Relaxed structures from a DFT study of gaseous PMe2(NCO); name: (isocyanato)dimethylphosphine

They can include metastable forms and fragments. An ion may have rearranged or come apart. Learned potentials proposed many of the starting structures.

The neutral form of PMe2(NCO) (3 C, 6 H, 1 N, 1 O and 1 P atoms, singlet), relaxed in ωB97X-D3(BJ):
12
pbc="F F F"
P -0.518 -0.314 0.56
C -0.435 -1.175 -1.054
H -0.087 -2.198 -0.906
H 0.23 -0.662 -1.752
H -1.444 -1.216 -1.475
C -0.858 1.383 -0.036
H -0.795 2.084 0.799
H -1.878 1.413 -0.429
H -0.158 1.686 -0.818
O 2.802 -0.505 2.531
C 1.968 -0.346 1.73
N 1.175 -0.15 0.849

The cation of PMe2(NCO) (3 C, 6 H, 1 N, 1 O and 1 P atoms, charge +1, doublet), relaxed in ωB97X-D3(BJ):
12
pbc="F F F"
P -0.243 -0.428 0.206
C -0.281 -1.034 -1.474
H 0.191 -2.017 -1.516
H 0.265 -0.333 -2.113
H -1.32 -1.107 -1.802
C -1.029 1.171 0.402
H -1.01 1.47 1.451
H -2.064 1.095 0.063
H -0.49 1.905 -0.206
O 2.692 -0.078 2.587
C 1.989 -0.231 1.699
N 1.299 -0.412 0.703

The anion of PMe2(NCO) (3 C, 6 H, 1 N, 1 O and 1 P atoms, charge -1, doublet), relaxed in ωB97X-D3(BJ):
12
pbc="F F F"
P -1.278 -0.7 1.323
C -1.39 -0.594 -0.503
H -2.319 -1.048 -0.854
H -0.529 -1.089 -0.963
H -1.342 0.451 -0.826
C 0.352 0.105 1.548
H 0.617 0.137 2.608
H 0.336 1.119 1.138
H 1.119 -0.435 0.982
O 0.971 1.781 -1.399
C 1.491 0.676 -1.493
N 1.973 -0.403 -1.562

The neutral form of PMe(NCO) (2 C, 3 H, 1 N, 1 O and 1 P atoms, doublet), relaxed in ωB97X-D3(BJ):
8
pbc="F F F"
P -1.06 0.121 0.413
C 0.467 0.299 1.403
H 0.186 0.535 2.432
H 1.046 -0.628 1.396
H 1.093 1.105 1.012
O -0.796 -0.726 -3.349
C -0.608 -0.478 -2.226
N -0.328 -0.229 -1.082

The cation of PMe(NCO) (2 C, 3 H, 1 N, 1 O and 1 P atoms, charge +1, singlet), relaxed in ωB97X-D3(BJ):
8
pbc="F F F"
P -0.919 -0.142 0.364
C 0.453 0.296 1.404
H 0.084 0.753 2.327
H 0.914 -0.668 1.687
H 1.206 0.907 0.904
O -0.878 -0.603 -3.339
C -0.622 -0.397 -2.252
N -0.239 -0.146 -1.095

The anion of PMe(NCO) (2 C, 3 H, 1 N, 1 O and 1 P atoms, charge -1, singlet), relaxed in ωB97X-D3(BJ):
8
pbc="F F F"
P -1.218 0.355 0.508
C 0.434 0.261 1.378
H 0.251 0.556 2.419
H 0.86 -0.748 1.389
H 1.181 0.949 0.964
O -0.381 -0.765 -3.366
C -0.514 -0.454 -2.212
N -0.613 -0.154 -1.078
